Relaxed structures: In0.1875Al0.125Ga0.6875As/In0.125Ga0.875As on GaAs(001)

Each layer is strained to the substrate's lattice, and an alloy is one quasirandom cell.

A superlattice of the two layers (Al2As48Ga37In9), relaxed in r2SCAN:
96
Lattice="7.9917 0 0 0 7.9917 0 0 0 34.706" pbc="T T T"
Ga 0.021 4.017 0.74
Ga 3.978 4.017 0.826
In 0.021 7.96 0.772
In 3.978 7.958 0.787
As 1.965 4.026 2.229
As 6.027 4 2.188
As 1.994 7.973 2.426
As 6 7.989 2.384
Ga 1.973 2.053 3.697
Ga 6.02 2.051 3.689
Ga 1.972 5.944 3.743
Ga 6.019 5.942 3.696
As 3.998 2.104 5.054
As 4.007 5.891 5.072
As 7.99 2.008 5.152
As 7.978 5.984 5.169
In 3.998 0.005 6.575
Al 7.988 0.002 6.586
Ga 3.999 3.994 6.564
Ga 7.989 3.994 6.569
As 1.998 3.986 7.969
As 5.994 3.992 7.972
As 6.088 0.002 8.105
As 1.9 7.99 8.102
Al 1.979 2.038 9.441
Ga 6.011 2.046 9.442
Ga 1.98 5.939 9.437
Ga 6.011 5.944 9.439
As 3.995 2.08 10.811
As 3.997 5.916 10.818
As 0 2.109 10.863
As 7.991 5.889 10.868
Ga 4 3.994 12.308
In 4.002 0.006 12.361
In 7.985 0.006 12.372
Ga 7.986 3.995 12.389
As 2.031 3.988 13.762
As 5.959 3.997 13.782
As 2.002 0.015 13.98
As 5.988 0.006 14.002
Ga 2.021 5.937 15.242
Ga 2.022 2.063 15.288
Ga 5.966 2.062 15.299
Ga 5.965 5.937 15.288
As 0.021 5.877 16.611
As 0.003 2.125 16.654
As 3.967 5.969 16.713
As 3.99 2.026 16.756
In 0.025 7.979 18.106
Ga 3.967 7.974 18.132
Ga 0.026 4.022 18.16
Ga 3.975 4.018 18.174
As 6 4.094 19.527
As 1.997 4.001 19.625
As 5.905 7.896 19.576
As 2.081 0.005 19.677
In 5.983 2.012 21.047
Ga 2.013 2.013 21.068
Ga 2.01 5.987 21.064
Ga 5.98 5.984 21.054
As 3.997 5.983 22.491
As 7.989 5.997 22.471
As 0.087 1.997 22.551
As 3.912 2.005 22.571
Ga 0.015 4.012 23.924
Ga 3.983 4.011 23.925
Ga 0.014 7.977 23.923
Ga 3.982 7.974 23.926
As 5.994 0 25.327
As 2.011 4.009 25.337
As 5.982 3.997 25.316
As 1.998 7.979 25.347
Ga 2.013 2.005 26.739
Ga 5.979 2.005 26.738
Ga 2.011 5.988 26.739
Ga 5.977 5.987 26.736
As 0.001 2.068 28.114
As 0.009 5.925 28.094
As 3.995 1.981 28.191
As 3.981 6.006 28.17
Ga 0.02 4.01 29.569
Ga 3.984 4.007 29.569
In 0.021 7.98 29.65
Ga 3.978 7.975 29.632
As 5.996 4.074 30.933
As 2.004 3.994 31.015
As 5.893 7.897 31.111
As 2.1 0.004 31.193
Ga 2.026 2.058 32.526
In 5.973 2.051 32.533
Ga 2.021 5.935 32.513
Ga 5.972 5.923 32.509
As 0 5.901 33.896
As 0.101 2.081 33.997
As 3.997 5.87 33.953
As 3.901 2.108 34.058
